Relaxed crystal structures

Li3FeIn2O6 (C2/m), relaxed in r2SCAN+U:
{"group": "C2/m", "cell": {"a": 5.367, "b": 9.381, "c": 5.222, "beta": 109.07}, "sites": [["Li", "2a", 0, 0, 0], ["Li", "4g", 0, 0.3521, 0], ["Fe", "2d", 0, 0.5, 0.5], ["In", "4h", 0, 0.1676, 0.5], ["O", "4i", 0.2571, 0, 0.7354], ["O", "8j", 0.2324, 0.3427, 0.7346]]}

FeCO3 (C2/c), relaxed in r2SCAN+U:
{"group": "C2/c", "cell": {"a": 8.059, "b": 4.748, "c": 5.785, "beta": 117.76}, "sites": [["Fe", "4c", 0.25, 0.25, 0], ["C", "4e", 0, 0.2475, 0.25], ["O", "4e", 0, 0.9765, 0.25], ["O", "8f", 0.1375, 0.3827, 0.2482]]}

FeSO4 (Cmcm), relaxed in r2SCAN+U:
{"group": "Cmcm", "cell": {"a": 5.274, "b": 8.009, "c": 6.608}, "sites": [["Fe", "4a", 0, 0, 0], ["S", "4c", 0, 0.3491, 0.25], ["O", "8f", 0, 0.2484, 0.0651], ["O", "8g", 0.2312, 0.4573, 0.25]]}

Fe2P2O7 (C2/m), relaxed in r2SCAN+U:
{"group": "C2/m", "cell": {"a": 6.619, "b": 8.56, "c": 4.449, "beta": 103.96}, "sites": [["Fe", "4h", 0, 0.3075, 0.5], ["P", "4i", 0.2153, 0, 0.9068], ["O", "2a", 0, 0, 0], ["O", "4i", 0.377, 0, 0.2148], ["O", "8j", 0.2219, 0.1477, 0.7184]]}

BaFe(SO4)2 (C2/m), relaxed in r2SCAN+U:
{"group": "C2/m", "cell": {"a": 8.258, "b": 5.312, "c": 7.838, "beta": 96.14}, "sites": [["Ba", "2c", 0, 0, 0.5], ["Fe", "2a", 0, 0, 0], ["S", "4i", 0.3734, 0, 0.2128], ["O", "4i", 0.2437, 0, 0.071], ["O", "4i", 0.312, 0, 0.3844], ["O", "8j", 0.4758, 0.2286, 0.2025]]}

FeS2O6F2 (P-1), relaxed in r2SCAN+U:
{"group": "P-1", "cell": {"a": 5.005, "b": 5.062, "c": 7.688, "alpha": 90.4, "beta": 108.83, "gamma": 119.48}, "sites": [["Fe", "1a", 0, 0, 0], ["S", "2i", 0.4821, 0.7375, 0.2225], ["O", "2i", 0.1904, 0.7592, 0.174], ["O", "2i", 0.253, 0.0213, 0.8245], ["O", "2i", 0.4177, 0.4295, 0.1753], ["F", "2i", 0.3737, 0.1888, 0.559]]}

FeS2O6F2 (C2), relaxed in r2SCAN+U:
{"group": "C2", "cell": {"a": 8.112, "b": 7.886, "c": 5.018, "beta": 112.15}, "sites": [["Fe", "2a", 0, 0, 0], ["S", "4c", 0.7431, 0.8549, 0.3573], ["O", "4c", 0.8365, 0.9671, 0.2339], ["O", "4c", 0.8238, 0.838, 0.6666], ["O", "4c", 0.6884, 0.6956, 0.2103], ["F", "4c", 0.5653, 0.9519, 0.3]]}

SrFe(SO4)2 (C2/m), relaxed in r2SCAN+U:
{"group": "C2/m", "cell": {"a": 8.123, "b": 5.293, "c": 7.482, "beta": 94.74}, "sites": [["Sr", "2c", 0, 0, 0.5], ["Fe", "2a", 0, 0, 0], ["S", "4i", 0.3695, 0, 0.2235], ["O", "4i", 0.246, 0, 0.07], ["O", "4i", 0.2979, 0, 0.399], ["O", "8j", 0.4743, 0.23, 0.2157]]}

FeP2O4F4 (C2), relaxed in r2SCAN+U:
{"group": "C2", "cell": {"a": 8.788, "b": 7.972, "c": 5.381, "beta": 119.19}, "sites": [["Fe", "2a", 0, 0, 0], ["P", "4c", 0.7328, 0.8406, 0.3701], ["F", "4c", 0.7977, 0.9634, 0.2146], ["O", "4c", 0.8621, 0.841, 0.6775], ["O", "4c", 0.6843, 0.6794, 0.2158], ["F", "4c", 0.5666, 0.9357, 0.3156]]}

MgP2O4F4 (C2), no spin, relaxed in r2SCAN+U:
{"group": "C2", "cell": {"a": 8.982, "b": 8.099, "c": 5.157, "beta": 119.89}, "sites": [["Mg", "2a", 0, 0, 0], ["P", "4c", 0.7382, 0.8334, 0.3563], ["F", "4c", 0.7809, 0.944, 0.1525], ["O", "4c", 0.8834, 0.8436, 0.6662], ["O", "4c", 0.6778, 0.6713, 0.2114], ["F", "4c", 0.5836, 0.932, 0.3274]]}

FeS2O6F2 (C2), relaxed in B3LYP:
{"group": "C2", "cell": {"a": 8.423, "b": 8.002, "c": 5.067, "beta": 111.95}, "sites": [["Fe", "2a", 0, 0, 0], ["S", "4c", 0.7449, 0.8558, 0.3507], ["O", "4c", 0.8303, 0.958, 0.2085], ["O", "4c", 0.8341, 0.8423, 0.6547], ["O", "4c", 0.6792, 0.6992, 0.2143], ["F", "4c", 0.5809, 0.9602, 0.3131]]}
